Relaxed surfaces of Rh2CoGe (Fm-3m)

Miller indices refer to the conventional cell with roughly a = 5.9 Å. A slab's termination, or an adsorbate's site, needn't be the most stable one. Unless it was free, the lattice is the bulk crystal's, which may come from another functional.

A (110) slab (5 Co, 5 Ge and 10 Rh atoms, net moment 13.5 μB), relaxed in r2SCAN with the first 4 atoms held:
20
Lattice="4.2106 0 0 0 5.9546 0 0 0 22.7611" pbc="T T F"
Co 0 0 11.381
Rh 2.105 1.489 11.381
Ge 0 2.977 11.381
Rh 2.105 4.466 11.381
Co 0 0 7.09
Ge 0 2.977 7.135
Rh 2.105 1.503 7.281
Rh 2.105 4.451 7.281
Ge 2.105 0 9.257
Rh 0 1.482 9.304
Co 2.105 2.977 9.283
Rh 0 4.472 9.304
Ge 2.105 0 13.504
Rh 0 1.482 13.458
Co 2.105 2.977 13.478
Rh 0 4.472 13.458
Rh 2.105 1.503 15.48
Rh 2.105 4.451 15.48
Ge 0 2.977 15.626
Co 0 0 15.671

A (110) slab with O added as an adsorbate (10 Co, 10 Ge, 1 O and 20 Rh atoms, net moment 27.6 μB), relaxed in r2SCAN with the first 24 atoms held:
41
Lattice="4.2106 5.9546 0 -4.2106 5.9546 0 0 0 22.7611" pbc="T T F"
Co 0 0 5.84
Co 0 5.955 5.84
Ge 0 2.977 5.885
Ge 0 8.932 5.885
Rh -2.105 4.451 6.031
Rh 2.105 4.451 6.031
Rh -2.105 7.458 6.031
Rh 2.105 7.458 6.031
Co -2.105 2.977 8.033
Co 2.105 2.977 8.033
Ge -2.105 5.955 8.007
Ge 2.105 5.955 8.007
Rh 0 1.482 8.054
Rh 0 4.472 8.054
Rh 0 7.437 8.054
Rh 0 10.427 8.054
Co 0 0 10.131
Ge 0 2.977 10.131
Rh -2.105 4.466 10.131
Rh 2.105 4.466 10.131
Co 0 5.955 10.131
Rh -2.105 7.443 10.131
Rh 2.105 7.443 10.131
Ge 0 8.932 10.131
Rh -0.014 1.519 12.238
Co 2.105 2.976 12.219
Rh 0.003 4.484 12.2
Ge -2.125 5.958 12.237
Ge 2.108 5.957 12.239
Rh 0.008 7.44 12.198
Co 2.1 8.929 12.228
Rh 0.002 10.447 12.237
Rh -2.064 4.433 14.211
Rh 2.111 4.44 14.221
Rh -2.004 7.425 14.197
Rh 1.986 7.418 14.237
Ge 0.003 8.963 14.35
Ge 0.067 2.954 14.437
Co 0.006 5.902 14.425
Co -4.199 5.944 14.508
O -0.503 1.5 15.503

A (110) slab with O added as an adsorbate (10 Co, 10 Ge, 1 O and 20 Rh atoms, net moment 27.4 μB), relaxed in r2SCAN with the first 24 atoms held:
41
Lattice="4.2106 5.9546 0 -4.2106 5.9546 0 0 0 22.7611" pbc="T T F"
Co 0 0 5.84
Co 0 5.955 5.84
Ge 0 2.977 5.885
Ge 0 8.932 5.885
Rh -2.105 4.451 6.031
Rh 2.105 4.451 6.031
Rh -2.105 7.458 6.031
Rh 2.105 7.458 6.031
Co -2.105 2.977 8.033
Co 2.105 2.977 8.033
Ge -2.105 5.955 8.007
Ge 2.105 5.955 8.007
Rh 0 1.482 8.054
Rh 0 4.472 8.054
Rh 0 7.437 8.054
Rh 0 10.427 8.054
Co 0 0 10.131
Ge 0 2.977 10.131
Rh -2.105 4.466 10.131
Rh 2.105 4.466 10.131
Co 0 5.955 10.131
Rh -2.105 7.443 10.131
Rh 2.105 7.443 10.131
Ge 0 8.932 10.131
Rh 0 1.525 12.22
Rh 0 4.495 12.196
Ge -2.123 5.962 12.235
Ge 2.123 5.962 12.235
Rh 0 7.438 12.217
Co -2.106 8.929 12.218
Co 2.106 8.929 12.218
Rh 0 10.437 12.232
Rh -2.081 4.437 14.21
Rh 2.081 4.437 14.21
Rh -2.014 7.425 14.22
Rh 2.014 7.425 14.22
Ge 0 2.973 14.394
Co 0 5.902 14.444
Ge 0 8.95 14.35
Co 0 11.836 14.476
O 0 1.459 15.5

A (110) slab with O added as an adsorbate (10 Co, 10 Ge, 1 O and 20 Rh atoms, net moment 27.2 μB), relaxed in r2SCAN with the first 24 atoms held:
41
Lattice="4.2106 5.9546 0 -4.2106 5.9546 0 0 0 22.7611" pbc="T T F"
Co 0 0 5.84
Co 0 5.955 5.84
Ge 0 2.977 5.885
Ge 0 8.932 5.885
Rh -2.105 4.451 6.031
Rh 2.105 4.451 6.031
Rh -2.105 7.458 6.031
Rh 2.105 7.458 6.031
Co -2.105 2.977 8.033
Co 2.105 2.977 8.033
Ge -2.105 5.955 8.007
Ge 2.105 5.955 8.007
Rh 0 1.482 8.054
Rh 0 4.472 8.054
Rh 0 7.437 8.054
Rh 0 10.427 8.054
Co 0 0 10.131
Ge 0 2.977 10.131
Rh -2.105 4.466 10.131
Rh 2.105 4.466 10.131
Co 0 5.955 10.131
Rh -2.105 7.443 10.131
Rh 2.105 7.443 10.131
Ge 0 8.932 10.131
Rh 0 1.493 12.191
Co -2.104 2.998 12.244
Rh -0.01 4.488 12.242
Ge -2.127 5.955 12.193
Rh -0.01 7.421 12.242
Co -2.104 8.911 12.244
Rh 0 10.417 12.191
Ge 2.111 5.955 12.272
Rh 2.109 4.389 14.221
Rh 2.109 7.521 14.221
Rh -2.173 4.58 14.258
Rh -2.173 7.329 14.258
Ge 0.023 2.928 14.354
Ge 0.023 8.982 14.354
Co 0.122 5.955 14.491
Co 4.121 5.955 14.461
O -1.273 5.955 15.591

A (110) slab (10 Co, 10 Ge and 20 Rh atoms, net moment 28 μB), relaxed in r2SCAN with the first 24 atoms held:
40
Lattice="4.2106 5.9546 0 -4.2106 5.9546 0 0 0 22.7611" pbc="T T F"
Co 0 0 5.84
Co 0 5.955 5.84
Ge 0 2.977 5.885
Ge 0 8.932 5.885
Rh -2.105 4.451 6.031
Rh 2.105 4.451 6.031
Rh -2.105 7.458 6.031
Rh 2.105 7.458 6.031
Co -2.105 2.977 8.033
Co 2.105 2.977 8.033
Ge -2.105 5.955 8.007
Ge 2.105 5.955 8.007
Rh 0 1.482 8.054
Rh 0 4.472 8.054
Rh 0 7.437 8.054
Rh 0 10.427 8.054
Co 0 0 10.131
Ge 0 2.977 10.131
Rh -2.105 4.466 10.131
Rh 2.105 4.466 10.131
Co 0 5.955 10.131
Rh -2.105 7.443 10.131
Rh 2.105 7.443 10.131
Ge 0 8.932 10.131
Rh -0.001 1.485 12.216
Co 2.105 2.977 12.224
Rh 0 4.471 12.216
Ge -2.106 5.954 12.238
Ge 2.105 5.954 12.238
Rh 0 7.44 12.216
Co 2.105 8.931 12.225
Rh 0 10.425 12.216
Rh -2.105 4.462 14.221
Rh 2.106 4.462 14.221
Rh -2.105 7.445 14.221
Rh 2.105 7.445 14.222
Ge 0 2.977 14.374
Co -4.21 5.954 14.43
Co 0 5.954 14.43
Ge 0 8.932 14.375
